Relaxed structures from a DFT study of Al on Mo's site in a stack of amorphous SiO2 between Mo(110) electrodes with 1.8 more O per nm²

They can include metastable forms and reference structures, such as a clean host or a free molecule. Learned potentials proposed many of the starting structures, and made any amorphous part.

A periodic cell (AlMo79O88Si42), relaxed in r2SCAN:
210
Lattice="10.3305 0 0 -0.961 10.8722 0 0.6395 -0.0669 28.3016" pbc="T T T"
Mo 0.249 2.49 0.027
Mo 8.009 3.078 0.047
Mo 5.301 3.771 0.043
Mo 2.781 4.28 0.024
Mo 5.076 6.412 0.02
Mo 2.423 7.189 0.05
Mo -0.277 7.749 0.016
Mo 8.195 0.422 0.06
Mo 2.97 1.708 0.1
Mo 7.322 8.511 0.11
Mo 2.083 9.819 0.08
Mo -0.437 10.736 0.061
Mo 7.701 5.791 0.158
Mo 9.374 1.378 2.217
Mo 6.743 2.073 2.209
Mo 4.149 2.726 2.235
Mo 1.457 3.431 2.218
Mo 9.153 4.094 2.239
Mo 6.515 4.782 2.213
Mo 3.872 5.468 2.179
Mo 1.208 6.141 2.234
Mo 8.917 6.809 2.208
Mo 6.223 7.516 2.188
Mo 3.628 8.165 2.21
Mo 0.978 8.881 2.185
Mo 8.681 9.533 2.182
Mo 6.013 10.251 2.187
Mo 3.43 10.858 2.156
Mo 1.695 0.729 2.269
Mo 8.201 0.376 4.442
Mo 5.559 1.036 4.441
Mo 2.901 1.7 4.443
Mo 7.964 3.075 4.44
Mo 7.709 5.796 4.446
Mo 5.051 6.471 4.43
Mo 2.429 7.158 4.433
Mo -0.22 7.842 4.435
Mo 7.464 8.525 4.426
Mo 4.833 9.195 4.421
Mo 2.186 9.876 4.445
Mo -0.466 10.567 4.444
Mo 0.251 2.424 4.468
Mo 5.307 3.749 4.458
Mo 2.658 4.438 4.45
Mo 0.018 5.134 4.466
Mo 4.379 0.025 6.628
Mo 6.5 4.768 6.63
Mo 6.285 7.513 6.627
Mo 1.011 8.871 6.633
Mo 1.687 0.741 6.706
Mo 9.385 1.378 6.735
Mo 6.74 2.067 6.709
Mo 4.099 2.748 6.697
Mo 1.46 3.427 6.651
Mo 9.161 4.1 6.721
Mo 3.849 5.474 6.676
Mo 1.213 6.148 6.716
Mo 8.895 6.854 6.668
Mo 3.633 8.155 6.678
Mo 8.698 9.548 6.691
Mo 6.038 10.201 6.661
Mo 5.146 6.424 8.748
Mo 8.265 0.405 8.846
Mo 5.574 1.001 8.777
Mo 2.936 1.646 8.784
Mo 7.809 3.121 8.844
Mo 0.017 5.143 8.772
Mo 7.693 5.875 8.802
Mo -0.255 7.854 8.849
Mo 4.85 9.278 8.771
Mo 2.196 9.884 8.76
Mo 5.24 3.866 8.928
Mo 2.545 4.349 8.888
Mo 2.495 7.257 8.947
Mo -0.401 10.358 8.9
Mo 7.355 8.554 8.951
Al 0.118 2.361 9.103
O 1.681 2.675 9.957
O 9.336 6.292 10.306
O 9.908 0.764 10.378
O 4.068 6.867 10.521
O 6.434 3.141 10.59
Si 1.177 8.771 10.812
Si 4.214 5.253 10.903
O 6.971 8.354 10.862
O 2.634 4.916 11.322
Si 9.785 6.553 11.882
O 0.683 7.616 11.884
O 1.738 9.893 11.869
Si 9.769 0.62 12.016
Si 6.488 3.882 12.045
O 5.219 4.892 12.178
O 8.039 4.465 12.298
Si 7.546 8.575 12.344
O 0.189 5.182 12.423
O 8.23 10.048 12.394
O 8.935 1.897 12.523
Si 1.721 4.668 12.64
O 8.573 7.326 12.665
O 0.837 0.71 12.77
O 1.821 3.106 13.023
O 4.029 9.928 13.029
O 6.713 2.866 13.338
Si 8.348 3.17 13.319
Si 2.438 10.139 13.291
O 6.375 8.655 13.465
Si 1.714 1.652 13.72
O 3.088 0.79 13.836
O 2.375 5.508 13.84
Si 5.11 9.402 14.121
O 1.967 9.068 14.437
O 9.22 3.474 14.649
O 5.487 10.745 14.95
O 4.371 8.333 15.087
O 0.997 1.921 15.162
Si 2.372 5.319 15.442
O 5.345 2.373 15.503
Si 2.837 8.334 15.608
Si 0.087 3.151 15.744
O 3.746 4.549 15.826
O 1.056 4.459 15.91
Si 6.244 1.09 15.967
O 2.333 6.84 16
O 7.733 1.574 16.344
Si 4.909 3.624 16.442
O 6.272 4.451 16.84
O 2.753 9.238 16.944
O 9.79 2.714 17.195
O 5.552 0.616 17.357
O 5.235 6.795 17.367
Si 8.681 1.584 17.644
O 0.332 9.794 17.721
O 4.311 2.982 17.806
O 9.357 0.136 17.855
Si 6.392 5.702 17.863
O 7.941 6.166 18.089
Si 1.886 9.989 18.061
O 3.13 0.701 18.221
Si 4.538 1.47 18.309
Si 9.373 10.028 18.66
Si 4.459 6.646 18.823
O 2.891 6.207 18.898
O 8.699 8.572 18.864
O 7.809 1.807 19.018
O 0.179 6.606 19.091
Si 8.912 6.99 19.136
O 5.566 5.498 19.298
O 2.239 9.356 19.485
O 4.701 8.038 19.566
O 5.237 1.515 19.764
Si 1.581 6.28 19.893
Si 6.776 1.117 20.093
O 5.872 10.362 20.131
O 9.82 10.711 20.072
O 8.367 6.693 20.623
O 1.389 4.881 20.686
Si 5.2 9.016 20.734
O 1.952 7.367 21.039
Si 2.318 8.946 21.031
O 7.113 1.654 21.57
O 6.354 8.27 21.579
O 3.821 9.283 21.582
Si -0.203 10.527 21.66
Si 7.401 7.055 21.85
O 1.174 9.704 21.87
Si 1.262 4.349 22.203
O 8.798 9.786 22.226
O 10.266 3.411 22.345
O 6.578 5.749 22.267
O 0.991 1.022 22.487
O 2.515 3.367 22.608
Si 7.415 1.549 23.136
O 8.283 7.463 23.148
O 4.888 4.182 23.242
Si 10.356 2.063 23.263
O 1.238 5.583 23.261
O 8.972 1.241 23.402
Si 5.777 5.462 23.623
Si 8.439 9.003 23.597
O 7.225 2.997 23.792
Si 3.555 3.523 23.835
O 6.484 0.47 23.904
O 4.842 6.687 24.069
O 7.107 9.393 24.441
O 9.765 9.22 24.511
O 3.974 2.238 24.733
O 0.486 2.552 24.746
O 4.387 9.096 24.731
Si 1.755 5.65 24.817
O 2.94 4.553 24.915
O 6.776 5.207 24.898
Si 5.688 10.07 24.9
O 2.448 7.132 25.054
Si 7.227 3.695 25.228
Si 4.039 7.565 25.152
O 0.453 5.083 25.678
O 8.652 3.536 25.993
Si 10.373 3.464 26.06
Si 9.857 9.284 26.101
O 6.078 2.99 26.16
Si 4.474 2.357 26.309
O 5.722 10.465 26.48
O 4.593 7.395 26.707
O 9.102 10.582 26.733
O 9.236 7.918 26.756
O 1.011 9.375 26.816
O 2.436 5.555 27.224
Mo 5.478 9.078 28.146
Mo 6.17 0.851 28.233
Mo 0.733 5.13 28.279

A periodic cell (AlMo79O88Si42), relaxed in r2SCAN:
210
Lattice="10.3305 0 0 -0.961 10.8722 0 0.6395 -0.0669 28.3016" pbc="T T T"
Mo 0.27 2.495 0.017
Mo 5.129 6.489 0.047
Mo -0.432 10.729 0.046
Mo 8.186 0.519 0.137
Mo 2.979 1.77 0.112
Mo 8.025 3.148 0.058
Mo 5.352 3.816 0.066
Mo 2.803 4.345 0.06
Mo 7.774 5.931 0.108
Mo 2.467 7.242 0.06
Mo -0.062 7.849 0.083
Mo 7.382 8.608 0.061
Mo 2.134 9.925 0.177
Mo 4.415 0.048 2.183
Mo 9.403 1.437 2.23
Mo 1.483 3.479 2.226
Mo 9.176 4.16 2.234
Mo 6.546 4.843 2.227
Mo 3.908 5.523 2.194
Mo 8.932 6.866 2.206
Mo 6.265 7.573 2.2
Mo 3.659 8.226 2.239
Mo 1.008 8.926 2.243
Mo 8.713 9.586 2.199
Mo 6.046 10.306 2.205
Mo 1.708 0.778 2.282
Mo 6.765 2.148 2.252
Mo 4.176 2.783 2.256
Mo 1.245 6.186 2.259
Mo 8 3.143 4.449
Mo 5.089 6.542 4.449
Mo 8.231 0.439 4.476
Mo 5.595 1.102 4.474
Mo 2.938 1.763 4.459
Mo 0.285 2.484 4.477
Mo 5.342 3.824 4.474
Mo 2.703 4.501 4.464
Mo 0.048 5.203 4.464
Mo 7.744 5.867 4.452
Mo 2.47 7.22 4.459
Mo -0.185 7.914 4.466
Mo 7.49 8.597 4.451
Mo 4.861 9.265 4.453
Mo 2.222 9.944 4.481
Mo -0.432 10.634 4.473
Mo 1.504 3.503 6.635
Mo 6.528 4.84 6.649
Mo 6.307 7.576 6.642
Mo 4.4 0.079 6.66
Mo 1.72 0.799 6.734
Mo 9.417 1.435 6.732
Mo 6.767 2.127 6.736
Mo 4.143 2.798 6.729
Mo 9.194 4.169 6.721
Mo 3.884 5.546 6.698
Mo 1.245 6.22 6.728
Mo 8.914 6.922 6.676
Mo 3.669 8.229 6.704
Mo 1.044 8.936 6.663
Mo 6.071 10.283 6.735
Mo 8.721 9.614 6.751
Mo 2.989 1.714 8.817
Mo 7.901 3.166 8.823
Mo 0.051 5.228 8.774
Mo 7.714 5.953 8.813
Mo 5.18 6.507 8.791
Mo 4.885 9.354 8.798
Mo 2.247 9.975 8.81
Mo 8.312 0.521 8.931
Mo 5.632 1.134 8.914
Al 0.225 2.546 8.897
Mo 5.279 3.916 8.903
Mo 2.584 4.423 8.897
Mo -0.214 7.925 8.874
Mo 2.537 7.317 8.979
Mo 7.369 8.582 9.016
Mo -0.37 10.411 8.953
O 1.688 2.715 9.952
O 9.358 6.32 10.307
O 9.684 0.316 10.528
O 6.26 2.837 10.534
O 4.157 6.875 10.598
Si 1.219 8.653 10.844
Si 4.279 5.249 10.904
O 7.17 8.496 10.952
O 2.695 4.911 11.311
O 1.767 9.836 11.841
Si 9.798 6.476 11.899
Si 6.455 3.634 11.964
O 0.63 7.601 11.98
O 8.074 4.058 12.094
O 5.294 4.766 12.127
Si 9.766 0.353 12.151
O 0.221 5.09 12.355
Si 7.637 8.451 12.487
O 0.893 0.814 12.594
Si 1.77 4.644 12.615
O 8.761 1.469 12.733
O 8.516 7.071 12.723
O 8.549 9.764 12.779
O 4.043 9.851 13.03
O 1.967 3.108 13.051
O 6.628 2.726 13.336
Si 8.28 2.899 13.292
Si 2.451 10.075 13.274
O 6.381 8.58 13.512
Si 1.754 1.63 13.661
O 3.094 0.723 13.81
O 2.358 5.537 13.816
Si 5.101 9.325 14.145
O 1.953 9.01 14.413
O 9.18 3.352 14.565
O 5.434 10.671 14.991
O 0.979 1.854 15.083
O 4.339 8.256 15.095
Si 2.328 5.285 15.412
O 5.285 2.315 15.515
Si 2.8 8.282 15.604
Si 10.386 3.073 15.665
O 1.004 4.401 15.82
O 3.695 4.503 15.806
Si 6.192 1.038 15.982
O 2.281 6.794 16.011
O 7.684 1.537 16.332
Si 4.848 3.577 16.44
O 6.217 4.392 16.853
O 2.709 9.215 16.922
O 9.775 2.648 17.128
O 5.202 6.745 17.338
O 5.521 0.59 17.391
Si 8.65 1.551 17.619
O 0.289 9.815 17.692
O 4.233 2.943 17.801
O 9.294 0.094 17.86
Si 6.359 5.661 17.851
O 7.914 6.118 18.063
Si 1.845 9.947 18.056
O 3.122 0.642 18.3
Si 4.508 1.45 18.338
Si 9.335 9.997 18.649
Si 4.433 6.634 18.8
O 8.691 8.524 18.832
O 2.87 6.181 18.902
O 7.799 1.815 19.002
O 0.156 6.552 19.099
Si 8.888 6.942 19.112
O 5.545 5.501 19.3
O 4.667 8.056 19.491
O 2.134 9.237 19.457
O 5.234 1.555 19.778
Si 1.563 6.239 19.901
Si 6.771 1.131 20.085
O 5.836 10.374 20.1
O 9.766 10.663 20.077
O 8.321 6.654 20.593
O 1.386 4.836 20.694
Si 5.16 9.021 20.675
Si 2.271 8.896 21.016
O 1.934 7.311 21.064
O 6.315 8.266 21.509
O 3.779 9.276 21.524
O 7.134 1.643 21.567
Si -0.239 10.489 21.663
Si 7.33 7.03 21.794
O 1.136 9.661 21.861
Si 1.258 4.311 22.214
O 6.478 5.745 22.211
O 10.26 3.374 22.345
O 8.771 9.756 22.259
O 0.969 0.983 22.49
O 2.514 3.337 22.631
Si 7.407 1.544 23.14
O 8.188 7.422 23.11
Si 10.344 2.033 23.27
O 4.884 4.17 23.279
O 1.222 5.544 23.275
O 8.959 1.213 23.427
Si 5.758 5.472 23.615
Si 8.346 8.948 23.591
O 7.24 2.998 23.791
O 6.448 0.485 23.901
Si 3.552 3.502 23.86
O 4.834 6.692 24.096
O 7.012 9.36 24.411
O 9.628 9.072 24.577
O 0.478 2.538 24.747
O 4.318 9.111 24.721
O 3.982 2.223 24.76
O 6.821 5.241 24.843
Si 1.754 5.633 24.825
O 2.935 4.536 24.934
Si 5.623 10.078 24.893
O 2.431 7.121 25.05
Si 7.246 3.731 25.21
Si 4.013 7.577 25.163
O 0.471 5.075 25.715
O 8.66 3.564 25.994
Si 10.381 3.449 26.07
O 6.073 3.083 26.151
Si 9.745 9.02 26.155
Si 4.508 2.377 26.326
O 5.682 10.472 26.471
O 4.579 7.442 26.72
O 9.259 7.605 26.848
O 0.893 9.305 26.773
O 8.816 10.128 26.947
O 2.48 5.596 27.236
Mo 6.184 0.913 28.239
Mo 5.528 9.14 28.155
Mo 0.781 5.131 28.286

A periodic cell (AlMo79O88Si42), relaxed in r2SCAN:
210
Lattice="10.3305 0 0 -0.961 10.8722 0 0.6395 -0.0669 28.3016" pbc="T T T"
Mo 0.29 2.525 0.005
Mo 5.15 6.52 0.046
Mo -0.41 10.753 0.044
Mo 8.211 0.547 0.135
Mo 2.998 1.796 0.111
Mo 8.046 3.172 0.055
Mo 5.368 3.844 0.063
Mo 2.825 4.377 0.061
Mo 7.789 5.952 0.117
Mo 2.485 7.27 0.057
Mo -0.045 7.87 0.081
Mo 7.405 8.64 0.055
Mo 2.154 9.951 0.172
Mo 4.439 0.081 2.178
Mo 9.429 1.469 2.226
Mo 6.79 2.18 2.249
Mo 1.506 3.512 2.223
Mo 9.2 4.19 2.231
Mo 6.574 4.877 2.224
Mo 3.93 5.556 2.193
Mo 8.959 6.9 2.21
Mo 6.285 7.603 2.205
Mo 3.683 8.258 2.234
Mo 1.034 8.957 2.241
Mo 8.733 9.618 2.198
Mo 6.071 10.334 2.201
Mo 1.732 0.808 2.278
Mo 4.203 2.816 2.251
Mo 1.269 6.218 2.258
Mo 2.963 1.801 4.439
Mo 8.027 3.174 4.447
Mo 5.119 6.582 4.444
Mo 8.253 0.471 4.472
Mo 5.625 1.131 4.465
Mo 0.31 2.517 4.474
Mo 5.362 3.86 4.478
Mo 2.726 4.535 4.458
Mo 0.074 5.233 4.464
Mo 7.769 5.899 4.457
Mo 2.493 7.254 4.466
Mo -0.164 7.949 4.462
Mo 7.514 8.634 4.454
Mo 4.882 9.303 4.459
Mo 2.248 9.976 4.48
Mo -0.408 10.663 4.463
Mo 1.52 3.512 6.647
Mo 6.338 7.607 6.649
Mo 4.423 0.131 6.669
Mo 1.766 0.824 6.691
Mo 9.456 1.472 6.732
Mo 6.799 2.164 6.727
Mo 4.185 2.832 6.675
Mo 9.225 4.2 6.726
Mo 6.566 4.882 6.65
Mo 3.909 5.578 6.709
Mo 1.257 6.263 6.706
Mo 8.947 6.965 6.677
Mo 3.7 8.269 6.707
Mo 1.056 8.978 6.684
Mo 8.751 9.663 6.748
Mo 6.101 10.321 6.74
Mo 2.964 1.777 8.829
Mo 7.92 3.169 8.834
Mo 2.614 4.475 8.789
Mo 0.112 5.233 8.781
Mo 7.743 5.989 8.808
Mo 5.209 6.528 8.807
Mo 4.936 9.371 8.794
Mo 2.301 9.94 8.802
Mo 8.317 0.566 8.906
Mo 5.614 1.186 8.928
Mo 5.308 3.917 8.871
Mo -0.195 7.973 8.867
Al 0.263 2.594 8.955
Mo 2.581 7.387 9.004
Mo 7.426 8.598 9.016
Mo -0.338 10.581 9.001
O 1.358 1.529 9.944
O 9.384 6.34 10.29
O 6.256 2.818 10.515
O 9.503 0.152 10.567
O 4.097 6.822 10.602
Si 1.219 8.615 10.846
Si 4.239 5.19 10.866
O 7.119 8.441 10.941
O 2.648 4.781 11.234
O 1.787 9.836 11.781
Si 9.779 6.483 11.893
Si 6.421 3.611 11.952
O 0.605 7.613 12.014
O 8.031 4.062 12.09
O 5.232 4.714 12.109
Si 9.661 0.273 12.175
O 0.189 5.091 12.339
Si 7.548 8.383 12.487
Si 1.715 4.562 12.551
O 0.813 0.603 12.657
O 8.761 1.491 12.719
O 8.477 7.035 12.708
O 1.774 2.996 12.903
O 8.371 9.726 12.859
O 4.017 9.844 13.023
Si 2.425 10.077 13.24
O 6.6 2.702 13.321
Si 8.251 2.902 13.285
O 6.275 8.444 13.491
Si 1.662 1.551 13.618
O 3.058 0.728 13.76
O 2.383 5.383 13.757
Si 5.056 9.276 14.134
O 1.906 9.016 14.375
O 9.139 3.354 14.566
O 5.437 10.618 14.972
O 0.933 1.824 15.054
O 4.273 8.229 15.084
Si 2.318 5.224 15.365
O 5.286 2.28 15.503
Si 10.353 3.047 15.649
Si 2.73 8.253 15.562
O 0.993 4.358 15.795
O 3.69 4.476 15.804
O 2.22 6.749 15.911
Si 6.185 0.99 15.96
O 7.674 1.491 16.317
Si 4.856 3.55 16.423
O 6.218 4.383 16.825
O 2.639 9.148 16.904
O 9.748 2.628 17.116
O 5.208 6.743 17.32
O 5.503 0.537 17.362
Si 8.625 1.531 17.614
O 0.257 9.76 17.714
O 4.259 2.92 17.792
Si 6.354 5.647 17.832
O 9.279 0.083 17.878
Si 1.817 9.932 18.032
O 7.907 6.106 18.06
O 3.079 0.642 18.19
Si 4.487 1.409 18.297
Si 9.31 9.98 18.67
Si 4.433 6.631 18.778
O 2.864 6.197 18.866
O 8.653 8.513 18.866
O 7.755 1.805 18.984
O 0.15 6.553 19.073
Si 8.878 6.928 19.112
O 5.53 5.481 19.274
O 4.68 8.042 19.488
O 2.185 9.31 19.457
O 5.186 1.477 19.754
Si 1.56 6.249 19.871
Si 6.737 1.113 20.075
O 5.853 10.36 20.112
O 9.768 10.66 20.081
O 8.339 6.619 20.6
O 1.402 4.851 20.676
Si 5.175 9.002 20.676
O 1.921 7.336 21.021
Si 2.287 8.914 21.005
O 6.336 8.248 21.501
O 3.798 9.252 21.532
O 7.075 1.664 21.551
Si -0.226 10.495 21.665
Si 7.352 7.017 21.798
O 1.156 9.676 21.859
Si 1.271 4.328 22.197
O 6.498 5.736 22.22
O 10.273 3.393 22.322
O 8.789 9.756 22.259
O 0.978 0.995 22.484
O 2.523 3.348 22.62
Si 7.396 1.56 23.117
O 8.208 7.423 23.113
Si 10.343 2.05 23.246
O 4.889 4.178 23.275
O 1.24 5.562 23.257
O 8.954 1.231 23.365
Si 5.765 5.476 23.619
Si 8.36 8.951 23.59
O 7.246 3.007 23.788
O 6.456 0.495 23.891
Si 3.556 3.51 23.853
O 4.842 6.701 24.089
O 7.024 9.369 24.403
O 9.642 9.088 24.575
O 0.463 2.549 24.729
O 4.331 9.122 24.714
O 3.987 2.232 24.753
Si 1.763 5.647 24.81
O 2.939 4.545 24.927
O 6.818 5.244 24.853
Si 5.635 10.09 24.885
O 2.442 7.133 25.043
Si 7.253 3.734 25.211
Si 4.026 7.589 25.158
O 0.48 5.089 25.698
O 8.669 3.579 25.994
Si 10.391 3.465 26.059
O 6.086 3.076 26.153
Si 9.77 9.045 26.153
Si 4.513 2.384 26.319
O 5.693 10.489 26.462
O 4.593 7.459 26.715
O 9.285 7.631 26.848
O 0.918 9.332 26.77
O 8.839 10.154 26.942
O 2.495 5.619 27.234
Mo 6.211 0.94 28.232
Mo 5.561 9.167 28.156
Mo 0.799 5.156 28.289

A periodic cell (AlMo79O88Si42), relaxed in r2SCAN:
210
Lattice="10.3305 0 0 -0.961 10.8722 0 0.6395 -0.0669 28.3016" pbc="T T T"
Mo 0.286 2.541 0.012
Mo 5.144 6.533 0.048
Mo -0.413 10.771 0.044
Mo 8.202 0.565 0.139
Mo 2.994 1.816 0.114
Mo 8.039 3.2 0.056
Mo 5.369 3.863 0.063
Mo 2.818 4.388 0.057
Mo 7.795 5.977 0.114
Mo 2.477 7.289 0.057
Mo -0.047 7.895 0.083
Mo 7.389 8.665 0.057
Mo 2.151 9.973 0.174
Mo 4.434 0.099 2.182
Mo 9.422 1.485 2.224
Mo 1.502 3.531 2.226
Mo 9.196 4.21 2.227
Mo 6.565 4.898 2.227
Mo 3.926 5.575 2.19
Mo 8.95 6.919 2.209
Mo 6.28 7.625 2.203
Mo 3.674 8.277 2.233
Mo 1.028 8.973 2.245
Mo 8.733 9.639 2.203
Mo 6.063 10.353 2.207
Mo 1.729 0.826 2.282
Mo 6.785 2.203 2.251
Mo 4.195 2.836 2.254
Mo 1.262 6.235 2.259
Mo 2.957 1.816 4.448
Mo 8.018 3.202 4.445
Mo 7.766 5.924 4.449
Mo 5.108 6.613 4.446
Mo 8.253 0.495 4.47
Mo 5.616 1.156 4.472
Mo 0.306 2.538 4.467
Mo 5.357 3.887 4.474
Mo 2.723 4.551 4.468
Mo 0.065 5.259 4.462
Mo 2.498 7.273 4.46
Mo -0.162 7.968 4.469
Mo 7.511 8.653 4.461
Mo 4.884 9.329 4.46
Mo 2.243 9.998 4.485
Mo -0.413 10.68 4.469
Mo 1.514 3.539 6.632
Mo 6.538 4.919 6.62
Mo 4.417 0.138 6.664
Mo 1.741 0.844 6.727
Mo 9.425 1.477 6.698
Mo 6.79 2.19 6.738
Mo 4.167 2.843 6.713
Mo 9.221 4.224 6.724
Mo 3.915 5.596 6.715
Mo 1.272 6.272 6.725
Mo 8.931 6.981 6.684
Mo 6.343 7.645 6.663
Mo 3.698 8.293 6.711
Mo 1.071 8.981 6.661
Mo 6.101 10.338 6.747
Mo 8.745 9.681 6.764
Mo 2.996 1.808 8.781
Mo 7.926 3.355 8.837
Mo 0.121 5.267 8.761
Mo 7.752 5.98 8.826
Mo 5.216 6.582 8.807
Mo 4.93 9.44 8.792
Mo 2.266 10.018 8.84
Mo 5.665 1.223 8.938
Mo 5.312 3.959 8.881
Mo 2.595 4.419 8.877
Mo -0.171 7.94 8.866
Mo -0.283 10.483 8.948
Mo 8.344 0.572 8.958
Al 0.369 2.528 8.95
Mo 2.596 7.398 8.985
Mo 7.393 8.706 9.144
O 9.162 2.243 9.919
O 9.386 6.344 10.3
O 6.185 2.776 10.517
O 8.65 10.745 10.54
O 4.14 6.846 10.619
Si 1.247 8.572 10.843
Si 4.286 5.216 10.878
O 7.152 8.343 11.032
O 2.68 4.825 11.229
O 1.811 9.781 11.793
Si 9.809 6.439 11.903
Si 6.405 3.552 11.952
O 0.636 7.566 12.012
Si 9.718 0.179 12.138
O 8.024 3.971 12.073
O 5.256 4.697 12.127
O 0.214 5.033 12.312
O 0.854 0.679 12.525
Si 1.755 4.557 12.541
Si 7.622 8.325 12.57
O 8.726 1.335 12.673
O 8.531 6.963 12.773
O 1.892 2.994 12.894
O 8.509 9.646 12.893
O 4.056 9.779 13.03
Si 8.25 2.773 13.226
Si 2.464 10.022 13.242
O 6.594 2.599 13.29
Si 1.712 1.536 13.57
O 6.354 8.443 13.577
O 3.081 0.677 13.736
O 2.387 5.401 13.752
Si 5.084 9.24 14.167
O 1.933 8.978 14.384
O 9.154 3.236 14.496
O 0.965 1.778 15.001
O 5.418 10.596 14.998
O 4.293 8.186 15.104
Si 2.31 5.204 15.356
O 5.278 2.268 15.506
Si 10.363 2.987 15.595
Si 2.748 8.219 15.578
O 0.982 4.317 15.739
O 3.679 4.454 15.798
O 2.218 6.721 15.929
Si 6.176 0.981 15.969
O 7.668 1.479 16.311
Si 4.844 3.535 16.427
O 6.206 4.364 16.835
O 2.653 9.129 16.911
O 9.769 2.58 17.07
O 5.205 6.726 17.329
O 5.504 0.536 17.377
Si 8.633 1.508 17.596
O 0.264 9.757 17.703
O 4.239 2.906 17.793
Si 6.35 5.629 17.841
O 9.274 0.055 17.863
Si 1.823 9.911 18.037
O 7.905 6.084 18.067
O 3.091 0.617 18.224
Si 4.489 1.404 18.314
Si 9.313 9.963 18.659
Si 4.432 6.619 18.788
O 2.863 6.185 18.879
O 8.661 8.495 18.851
O 7.776 1.793 18.973
O 0.149 6.535 19.082
Si 8.878 6.913 19.113
O 5.528 5.468 19.285
O 4.68 8.034 19.49
O 2.165 9.265 19.456
O 5.205 1.496 19.761
Si 1.559 6.235 19.883
Si 6.755 1.112 20.069
O 5.846 10.357 20.104
O 9.761 10.645 20.073
O 8.333 6.621 20.602
O 1.4 4.835 20.682
Si 5.169 9.002 20.674
O 1.92 7.317 21.04
Si 2.278 8.897 21.01
O 7.112 1.655 21.543
O 6.332 8.255 21.502
O 3.789 9.25 21.527
Si -0.235 10.488 21.66
Si 7.345 7.021 21.798
O 1.145 9.665 21.856
Si 1.268 4.319 22.205
O 6.486 5.742 22.216
O 10.268 3.386 22.332
O 8.777 9.756 22.258
O 0.97 0.989 22.478
O 2.519 3.341 22.63
Si 7.403 1.557 23.116
O 8.2 7.424 23.115
Si 10.346 2.042 23.255
O 4.883 4.184 23.277
O 1.237 5.557 23.26
O 8.956 1.227 23.392
Si 5.762 5.48 23.619
Si 8.349 8.953 23.592
O 7.239 3.006 23.781
O 6.451 0.494 23.878
Si 3.554 3.512 23.86
O 4.844 6.706 24.098
O 7.013 9.37 24.406
O 9.63 9.092 24.578
O 0.475 2.546 24.735
O 4.321 9.129 24.712
O 3.99 2.236 24.76
O 6.825 5.248 24.844
Si 1.761 5.65 24.812
O 2.937 4.548 24.933
Si 5.626 10.097 24.883
O 2.438 7.137 25.039
Si 7.256 3.736 25.203
Si 4.02 7.596 25.159
O 0.478 5.093 25.7
O 8.671 3.575 25.983
Si 10.391 3.467 26.059
O 6.087 3.092 26.152
Si 9.756 9.057 26.156
Si 4.517 2.399 26.325
O 5.681 10.505 26.457
O 4.586 7.473 26.717
O 0.907 9.342 26.767
O 9.269 7.646 26.857
O 8.834 10.173 26.945
O 2.493 5.636 27.234
Mo 6.205 0.955 28.238
Mo 5.557 9.184 28.15
Mo 0.797 5.175 28.286
